Relaxed surfaces of SrSc2O4 (Cmcm)

Miller indices refer to the conventional cell with roughly a = 3.2 Å, b = 10.5 Å, c = 10.7 Å. A slab's termination, or an adsorbate's site, needn't be the most stable one. Unless it was free, the lattice is the bulk crystal's, which may come from another functional.

A (001) slab (8 O, 4 Sc and 2 Sr atoms), relaxed in r2SCAN with the first 5 atoms held:
14
Lattice="3.1794 0 0 1.5897 5.2233 0 0 0 24.4573" pbc="T T F"
O 1.59 0.674 11.457
Sr 1.59 4.058 11.457
O 3.179 2.746 13
Sc 1.59 1.412 13.359
O 0 0 14.107
O 1.59 2.608 7.744
Sc 3.179 3.69 8.224
O 1.59 5.181 8.917
Sc 1.59 1.337 9.515
O 3.179 2.71 9.943
Sc 3.179 3.821 14.882
O 1.59 2.447 15.262
Sr 3.179 1.069 16.638
O 3.179 4.646 16.658

A (132) slab (40 O, 20 Sc and 10 Sr atoms), relaxed in r2SCAN:
70
Lattice="7.073 0 0 -2.7855 11.5934 0 0 0 25.791" pbc="T T F"
O 1.731 8.001 7.77
O 1.446 0.529 8.096
Sr 3.721 0.532 8.22
Sc -0.125 8.301 8.376
O -0.077 4.135 8.62
O 5.703 1.778 8.673
Sc 0.678 2.224 8.659
Sr 2.003 5.614 8.708
O 2.858 3.006 8.779
Sc 4.96 3.754 8.855
O 4.861 8.692 8.853
O 4.409 5.658 8.98
Sc 2.823 9.105 9.142
O 0.671 9.65 9.533
O -0.106 7 9.843
Sc 4.869 7.135 10.237
Sr -1.387 10.907 10.192
O 3.248 10.857 10.158
O 3.548 0.81 10.742
Sc 5.591 1.216 10.69
O 2.767 7.816 10.745
O 0.647 1.971 10.77
O 4.863 3.236 10.828
Sc 2.788 2.829 10.864
Sr -0.165 4.778 11.093
O 2.222 4.775 11.088
Sc 0.615 8.419 11.341
O -1.381 8.586 11.701
O 4.813 5.999 12.026
Sc 2.774 6.245 12.37
O 1.222 9.92 12.506
Sr 3.641 9.899 12.468
Sc 3.411 0.267 12.764
O 5.571 1.042 12.896
O 2.682 2.263 12.939
O 0.642 6.838 12.896
O -1.399 11.414 12.852
Sc 0.658 1.817 13.027
O 0.062 3.757 13.285
Sr 4.716 3.778 13.323
Sc -1.49 7.432 13.422
O 3.543 7.678 13.765
O 2.664 5.09 14.09
Sc 0.669 5.258 14.45
O -0.938 8.901 14.703
Sr 1.448 8.899 14.698
Sc -1.504 10.848 14.927
O 3.422 0.112 15.021
O 0.521 1.273 15.049
O 5.589 5.861 15.046
O 3.493 10.44 14.963
Sc 5.551 0.867 15.101
Sr 2.67 2.77 15.599
O 5.108 2.82 15.633
Sc 3.487 6.542 15.554
O 1.39 6.677 15.948
O 0.612 4.027 16.259
Sc 5.533 4.572 16.65
O 3.948 8.019 16.811
O 3.496 4.984 16.938
Sc 3.396 9.923 16.936
O -1.575 10.67 17.012
O 5.439 0.305 17.118
Sr -0.719 8.063 17.083
Sc 0.605 11.453 17.132
O 1.36 9.542 17.171
Sc 1.408 5.375 17.415
Sr 0.348 1.551 17.571
O 2.623 1.554 17.695
O -0.448 5.676 18.021

A (023) slab (64 O, 32 Sc and 16 Sr atoms), relaxed in r2SCAN:
112
Lattice="6.3587 0 0 1.5897 18.9184 0 0 0 27.1064" pbc="T T F"
O 1.595 15.692 8.096
O 6.357 2.353 8.239
O 3.16 18.502 8.153
O 6.383 18.502 8.152
O 3.175 2.297 8.315
O 3.178 5.983 8.504
O 6.36 5.986 8.505
Sc 3.181 0.512 8.935
Sc 6.361 0.606 8.919
Sr 1.595 3.832 8.859
Sr 4.758 3.826 8.862
Sc 1.589 7.03 9.102
Sc 4.77 7.018 9.099
Sc 3.039 16.747 9.062
Sc 6.505 16.746 9.059
O 3.178 8.739 9.197
O 6.36 8.742 9.194
Sr 1.59 13.628 9.216
O 3.18 11.519 9.442
Sr 4.768 13.408 9.444
Sc 1.59 10.149 9.481
Sc 4.768 10.103 9.486
O 6.357 11.521 9.454
O 4.772 17.423 10.069
O 1.591 17.552 10.195
O 3.231 14.909 10.283
O 6.306 14.909 10.275
O 1.585 1.25 10.735
O 4.772 1.252 10.733
O 3.178 4.072 11.047
O 6.358 4.065 11.044
O 1.588 6.697 11.037
O 4.77 6.697 11.037
O 1.592 10.141 11.44
O 4.767 10.136 11.442
Sc 3.178 2.109 11.829
Sc 6.358 2.098 11.847
Sc 6.368 11.448 12.018
Sc 3.171 11.451 12.026
O 4.769 12.954 12.007
Sr 3.198 17.9 12.049
Sr 6.338 17.905 12.039
Sc 1.586 4.91 12.107
Sc 4.771 4.909 12.107
O 1.59 12.964 12.054
Sr 3.179 8.129 12.177
Sr 6.359 8.135 12.184
Sc 3.176 14.62 12.259
Sc 6.362 14.623 12.257
O 1.589 15.893 12.704
O 4.769 15.89 12.723
O 1.588 3.019 13.021
O 4.77 3.02 13.02
O 3.18 0.439 13.248
O 6.357 0.417 13.238
O 3.179 5.684 13.554
O 6.359 5.682 13.552
O 3.181 10.949 13.869
O 6.358 10.928 13.858
O 1.591 8.348 14.086
O 4.769 8.347 14.086
O 3.18 14.392 14.403
O 6.358 14.395 14.384
Sc 1.593 15.665 14.847
Sc 4.765 15.662 14.849
Sr 3.179 3.232 14.923
Sr 6.359 3.238 14.93
Sc 1.593 6.457 15
Sc 4.767 6.457 14.999
Sr 1.571 12.385 15.057
Sr 4.79 12.38 15.068
O 3.179 17.321 15.052
O 6.359 17.331 15.1
Sc 1.598 18.835 15.08
Sc 4.76 18.837 15.089
Sc 3.18 9.269 15.26
Sc 6.36 9.258 15.278
O 1.587 1.225 15.667
O 4.771 1.231 15.665
O 1.592 4.669 16.069
O 4.768 4.67 16.069
O 3.18 7.302 16.063
O 6.36 7.295 16.059
O 1.594 10.117 16.372
O 4.766 10.115 16.374
O 1.538 15.376 16.823
O 4.822 15.376 16.831
O 3.178 12.733 16.911
O 6.356 12.863 17.038
Sc 1.589 1.218 17.625
Sc 4.77 1.263 17.62
Sr 6.36 16.877 17.662
O 1.589 18.766 17.664
O 4.77 18.765 17.652
O 3.178 2.625 17.912
O 6.36 2.627 17.909
Sr 3.179 16.657 17.89
Sc 1.591 4.337 18.005
Sc 4.768 4.349 18.007
Sc 1.73 13.538 18.044
Sc 4.623 13.539 18.048
Sr 1.585 7.534 18.248
Sr 4.78 7.541 18.244
Sc 3.177 10.761 18.188
Sc 6.357 10.855 18.171
O 3.178 5.381 18.601
O 6.361 5.383 18.602
O 6.363 9.069 18.792
O 3.181 9.013 18.867
O 1.609 11.783 18.953
O 4.745 11.783 18.954
O 3.174 14.593 19.011

A (111) slab (64 O, 32 Sc and 16 Sr atoms), relaxed in r2SCAN:
112
Lattice="10.9197 0 0 0.9257 11.0276 0 0 0 27.0945" pbc="T T F"
O 10.918 0.173 8.125
O 2.555 4.236 8.098
O 8.108 4.487 8.109
O 9.081 9.736 8.333
O 3.827 9.976 8.26
Sr 0.893 2.419 8.445
O 1.468 7.923 8.439
Sc 1.644 5.944 8.543
O 6.637 7.998 8.476
Sc 7.025 6.057 8.608
Sr 6.759 2.627 8.708
Sc 1.995 9.839 9.049
Sc 9.204 0.23 9.096
Sc 3.628 0.36 9.364
O 4.49 2.193 9.382
O 5.425 5.128 9.373
O 10.899 5.217 9.366
Sr 4.378 7.845 9.406
Sr 10.062 7.79 9.377
Sc 7.44 9.622 9.384
O 9.626 2.295 9.458
Sc 3.608 4.065 9.793
Sc 9.11 4.242 9.882
O 7.265 0.48 10.109
O 1.906 0.514 10.235
O 2.655 5.919 10.242
O 8.061 6.031 10.296
O 5.487 10.199 10.703
O 10.858 10.195 10.711
O 1.907 3.406 10.965
O 7.351 3.474 10.976
O 2.661 8.94 11.064
O 8.126 8.884 11.102
Sc 0.857 5.254 11.344
Sc 6.248 5.274 11.363
O 5.603 7.222 11.493
O 11.132 7.203 11.503
Sr 0.154 1.681 11.596
Sr 5.676 1.663 11.656
Sc 9.082 10.619 11.929
Sc 3.59 10.567 12.04
O 10.001 4.279 12.089
O 4.539 4.233 12.153
Sc 0.93 8.981 12.166
Sc 6.333 8.939 12.283
Sr 3.414 6.904 12.472
Sr 8.906 6.917 12.464
O 3.455 1.349 12.592
O 8.88 1.366 12.595
Sc 2.746 3.244 12.863
Sc 8.21 3.286 12.871
O 1.884 10.644 13.113
O 7.364 10.643 13.094
O 1.715 5.098 13.21
O 7.152 5.107 13.208
O 9.98 9.361 13.542
O 4.548 9.339 13.552
O 0.967 2.574 13.884
O 6.451 2.565 13.887
O 1.724 8.056 13.981
O 7.165 8.056 14
Sc 5.393 4.386 14.224
Sc 10.857 4.428 14.232
O 4.723 6.305 14.499
O 10.148 6.323 14.503
Sr 4.697 0.755 14.631
Sr 10.188 0.768 14.622
Sc 8.195 9.761 14.812
O 9.064 3.439 14.942
Sc 2.679 9.718 14.929
O 3.601 3.393 15.005
Sc 10.939 8.133 15.055
Sc 5.446 8.08 15.165
Sr 7.926 6.009 15.438
Sr 2.529 5.991 15.498
O 7.999 0.449 15.601
O 2.471 0.469 15.592
Sc 7.355 2.398 15.732
Sc 1.825 2.418 15.75
O 0.948 9.76 16.031
O 6.403 9.815 15.993
O 6.252 4.198 16.119
O 0.776 4.266 16.13
O 3.671 8.505 16.384
O 9.041 8.501 16.392
O 5.541 1.641 16.798
O 10.948 1.753 16.853
O 0.777 7.158 16.86
O 6.337 7.192 16.985
Sc 4.493 3.429 17.212
Sc 9.995 3.607 17.301
O 3.976 5.376 17.636
O 2.704 2.455 17.729
O 8.178 2.544 17.722
O 9.112 5.479 17.712
Sc 9.975 7.312 17.731
Sc 7.088 9.078 17.71
Sr 4.466 10.909 17.717
Sr 10.15 10.854 17.688
Sc 4.399 7.442 17.998
Sc 1.614 8.86 18.045
Sr 6.843 5.044 18.386
Sc 6.578 1.615 18.487
Sc 1.039 1.728 18.551
Sr 1.79 5.253 18.65
O 7.891 10.702 18.619
O 2.14 10.776 18.655
O 10.701 8.724 18.835
O 5.447 8.963 18.762
O 5.494 3.185 18.985
O 11.047 3.435 18.996
O 2.685 7.499 18.97

A (154) slab (64 O, 32 Sc and 16 Sr atoms), relaxed in r2SCAN with the first 42 atoms held:
112
Lattice="9.5111 0 0 1.1169 12.6939 0 0 0 27.0641" pbc="T T F"
Sc 8.947 1.088 11.406
Sr 3.297 11.489 11.429
O 8.362 3.127 11.684
O 5.895 4.888 11.815
O 1.508 6.664 11.923
Sc 8.958 7.097 11.918
O 1.54 1.544 12.074
O 6.854 7.891 12.074
Sc 4.75 8.684 12.23
O 2.689 9.117 12.225
O 7.813 10.893 12.333
O 5.346 12.654 12.464
Sc 3.644 2 12.742
Sr 0.9 4.292 12.719
Sc 6.29 0.127 12.864
Sr 10.151 10.528 12.887
O 5.705 2.166 13.142
O 3.238 3.927 13.273
O 8.362 5.703 13.381
Sc 6.301 6.136 13.377
O 8.394 0.583 13.532
O 4.197 6.93 13.532
Sc 2.093 7.723 13.688
O 9.543 8.157 13.683
O 5.156 9.933 13.791
O 2.689 11.694 13.922
Sc 0.987 1.039 14.2
Sr 7.754 3.331 14.177
Sr 7.494 9.568 14.345
Sc 4.75 11.86 14.322
O 3.048 1.205 14.6
O 0.581 2.966 14.731
O 5.705 4.742 14.839
Sc 3.644 5.176 14.835
O 1.54 5.969 14.99
O 6.854 12.316 14.99
Sc 8.947 6.763 15.146
O 6.886 7.196 15.141
O 2.499 8.972 15.249
O 9.543 10.733 15.38
Sr 5.097 2.371 15.635
Sc 7.841 0.078 15.658
O 10.461 11.85 7.848
O 5.409 1.286 7.986
O 9.602 4.785 7.98
Sc 2.822 11.703 8.061
Sr 7.703 1.133 8.188
O 2.687 2.855 8.156
Sr 9.078 7.086 8.337
Sc 2.089 4.83 8.453
Sc 4.681 3.001 8.622
O 4.171 4.995 8.78
O 1.838 6.92 8.846
O 6.619 8.333 8.95
O 2.873 9.952 8.987
Sc 4.773 8.92 9.195
O 6.823 3.511 9.305
O 2.537 0.085 9.371
Sc 9.838 10.734 9.423
O 7.943 10.988 9.352
O 9.514 1.885 9.577
Sc 8.914 3.973 9.709
Sr 6.196 5.996 9.699
Sc 2.011 2.09 9.865
Sr 6.101 12.6 9.877
O 1.525 4.099 10.273
O 8.552 5.936 10.339
Sc 2.055 8.011 10.445
O 4.16 7.6 10.476
O 9.525 8.853 10.485
O 4.185 2.463 10.612
Sc 7.374 9.608 10.704
O 5.327 10.067 10.699
O 10.509 11.82 10.879
O 6.932 0.899 11
Sc 6.362 2.956 11.278
Sr 3.577 5.211 11.263
Sr 4.808 8.581 15.722
Sc 2.138 10.944 15.793
O 0.362 0.246 16.071
O 7.409 1.962 16.14
O 3.039 3.76 16.323
Sc 0.995 4.18 16.35
O 8.427 5.043 16.521
O 4.189 11.342 16.471
O 4.253 6.24 16.631
Sc 6.247 5.784 16.667
O 9.307 7.913 16.898
O 6.92 9.704 16.897
Sc 9.113 9.961 17.128
Sr 2.199 7.73 17.276
Sc 6.391 11.765 17.301
Sr 2.369 1.389 17.408
O 8.432 11.907 17.537
Sc 7.891 3.154 17.603
O 4.795 1.016 17.673
O 0.335 2.846 17.717
O 5.852 3.974 17.673
O 1.56 10.25 17.719
Sc 3.53 4.731 18.007
O 1.671 5.489 18.033
O 4.154 8.8 18.217
O 6.704 6.991 18.338
Sc 6.032 8.903 18.543
Sc 3.621 10.856 18.459
Sr 8.946 6.256 18.606
Sr 9.025 0.412 18.813
Sc 5.37 2.384 18.959
O 5.657 10.878 18.972
O 2.873 12.491 19.09
O 7.351 2.205 19.258
O 3.688 3.285 19.294

A (116) slab (56 O, 28 Sc and 14 Sr atoms), relaxed in r2SCAN:
98
Lattice="5.4599 0 0 0.0943 21.1047 0 0 0 26.5093" pbc="T T F"
O 3.63 5.679 7.547
O 1.951 19.248 7.589
Sr 2.271 0.456 7.701
O 4.489 0.444 8.508
Sc 2.664 17.709 8.466
Sc 4.386 4.269 8.62
O 2.98 10.618 8.707
Sc 2.366 6.337 8.84
O 3.431 15.581 8.759
O 2.911 2.825 8.85
O 0.767 5.183 9.013
Sr 0.86 9.924 8.986
Sc 4.33 13.807 9.235
O 1.044 16.972 9.276
Sr 0.237 19.656 9.373
O 5.323 12.064 9.556
O 3.562 18.623 9.999
Sc 3.808 1.422 10.099
O 3.439 5.197 10.126
O 1.93 7.898 10.079
Sc 1.883 15.33 10.069
O 1.985 0.138 10.257
O 2.773 13.284 10.345
O 5.438 2.702 10.443
Sc 1.714 3.844 10.352
Sc 3.614 11.104 10.411
O 0.068 14.477 10.657
Sr 5.283 6.909 10.824
O 4.45 9.264 11.06
Sr 4.841 16.95 11.125
Sc 0.933 12.583 11.366
Sc 2.813 19.806 11.534
O 2.642 2.477 11.595
O 1.816 10.575 11.636
O 2.629 16.071 11.689
O 4.669 21.091 11.688
Sc 0.924 1.305 11.798
O 1.1 18.63 11.84
O 1.107 5.161 11.884
Sc 2.728 8.525 11.971
O 4.693 11.802 12.235
Sr 4.367 4.248 12.348
O 3.57 6.717 12.698
Sr 3.888 14.261 12.67
Sc 5.483 9.986 12.854
O 1.826 20.95 13.039
O 1.611 13.447 13.06
O 0.93 7.946 13.225
Sc 1.907 17.217 13.215
O 3.708 18.499 13.225
Sc 5.508 19.78 13.237
O 0.25 2.445 13.391
O 0.129 16.047 13.412
Sc 1.838 5.905 13.597
Sr 3.433 1.631 13.782
O 3.751 9.175 13.752
Sr 2.954 11.644 14.104
O 2.628 4.09 14.217
Sc 4.592 7.367 14.48
O 0.754 10.731 14.567
O 0.855 18.367 14.611
Sc 0.937 14.587 14.653
O 0.044 5.317 14.814
O 2.746 15.906 14.763
O 4.786 20.925 14.762
O 4.679 13.415 14.856
Sc 4.602 17.19 14.918
Sc 0.928 3.309 15.085
Sr 2.574 20.047 15.327
O 2.871 6.628 15.39
Sr 2.038 8.983 15.627
O 1.793 1.415 15.795
Sc 3.707 4.788 16.04
O 1.882 13.19 16.008
O 4.547 2.609 16.106
Sc 0.146 12.047 16.099
O 5.336 15.754 16.194
O 3.882 10.695 16.325
Sc 5.438 0.562 16.382
O 5.391 7.994 16.372
Sc 3.513 14.47 16.353
O 3.853 18.374 16.452
O 1.998 3.828 16.895
Sr 1.718 17.34 17.078
Sc 2.99 2.086 17.216
O 0.912 20.025 17.175
O 1.094 10.709 17.438
Sr 1.001 5.969 17.465
Sc 4.954 9.554 17.611
O 4.41 13.067 17.601
O 3.89 0.311 17.692
O 4.34 5.276 17.744
Sc 2.935 11.623 17.832
O 2.832 15.448 17.943
Sc 4.751 19.288 17.985
Sr 5.05 15.435 18.75
O 3.69 10.212 18.904
O 5.464 17.748 18.861

A (203) slab (64 O, 32 Sc and 16 Sr atoms), relaxed in r2SCAN with the first 48 atoms held:
112
Lattice="10.4466 0 0 -5.2233 11.6233 0 0 0 28.6313" pbc="T T F"
O 7.7 4.923 12.049
O 0.674 0.845 12.141
Sr 4.058 0.845 12.141
Sc -1.412 8.717 12.086
Sc 3.812 4.596 12.196
O 2.477 8.389 12.233
O 0 3.913 12.503
Sc 6.635 3.231 12.81
O 2.746 11.061 12.774
O -0.674 6.982 12.866
Sr 6.388 6.982 12.866
Sc -3.812 10.734 12.921
O 2.746 2.904 12.958
O 0 10.051 13.228
O 2.477 5.576 13.499
Sc 3.812 9.369 13.535
O 5.897 1.497 13.591
Sr 9.281 1.497 13.591
Sc -1.412 5.248 13.646
O -2.746 9.041 13.683
O 5.223 4.566 13.953
O 2.746 0.09 14.224
Sc 1.412 3.883 14.26
Sr 1.165 7.635 14.316
O 4.55 7.635 14.316
O 7.97 3.556 14.408
Sc 1.412 11.386 14.371
O 5.223 10.703 14.678
O -2.746 6.228 14.949
O 0.674 2.149 15.04
Sr 4.058 2.149 15.04
Sc -1.412 10.021 14.985
Sc 3.812 5.9 15.096
O 2.477 9.694 15.132
O 0 5.218 15.403
O 7.97 0.742 15.673
Sc 6.635 4.536 15.71
Sc 1.412 0.415 15.821
O -0.674 8.287 15.765
Sr 6.388 8.287 15.765
O 2.746 4.208 15.857
O 0 11.356 16.128
O 2.477 6.88 16.398
Sc 3.812 10.673 16.435
Sr -1.165 2.801 16.49
O 5.897 2.801 16.49
Sc -1.412 6.553 16.546
O -2.746 10.346 16.582
O 1.817 2.891 7.755
Sr -0.398 4.035 7.944
O -2.058 9.147 8.439
O 4.947 2.199 8.522
Sc 1.132 1.307 8.794
O -4.537 11.082 8.989
Sr -0.997 11.271 9.03
Sc 3.332 3.169 9.073
O 7.728 3.686 9.154
O 5.445 7.99 9.298
Sc -1.167 7.673 9.375
O -0.566 5.713 9.488
Sc -3.659 9.387 9.711
O -0.116 2.479 9.827
Sr 6.324 5.795 9.82
Sc 6.376 2.214 9.908
O 2.644 1.555 10.037
O 2.858 9.727 9.986
O 5.994 0.25 10.466
O 0.034 8.672 10.546
Sr 9.246 0.079 10.614
O 2.466 4.274 10.573
O -2.618 7.664 10.714
Sc 4.034 8.274 10.675
Sc -1.534 3.85 10.788
O 5.244 3.328 11.183
Sr 1.169 6.307 11.308
O 4.496 6.288 11.314
O -2.445 10.415 11.262
Sc 1.475 10.01 11.384
O 7.937 2.26 11.5
Sc 1.351 2.627 11.486
O 5.227 9.434 11.891
O 5.221 5.859 16.796
O 2.718 1.422 17.107
Sc 6.582 1.033 17.192
O 8.025 4.794 17.29
Sc 1.42 5.23 17.297
O 0.006 0.327 17.402
Sr 0.996 9.107 17.377
O 4.588 8.914 17.528
Sc 3.866 7.016 17.767
Sr 4.034 3.51 18.039
O -2.83 7.438 17.999
O 2.496 10.986 18.033
O 0.005 6.67 18.068
Sc -1.456 11.452 18.053
O 0.723 3.51 18.185
Sc 1.173 1.472 18.638
O 7.837 2.112 18.595
O 5.149 1.197 18.732
O 2.871 5.613 18.678
Sr -3.853 9.679 18.719
Sc 6.968 5.539 18.777
O -0.973 9.493 18.885
Sc -1.25 7.572 19.283
O 2.334 0.056 19.379
Sc 8.625 0.524 19.556
O 5.863 4.138 19.634
Sr -0.888 3.772 19.921
Sc 6.302 2.206 19.972
O -0.194 1.497 20.07
O -2.086 5.939 20.132
O 7.431 1.032 20.979
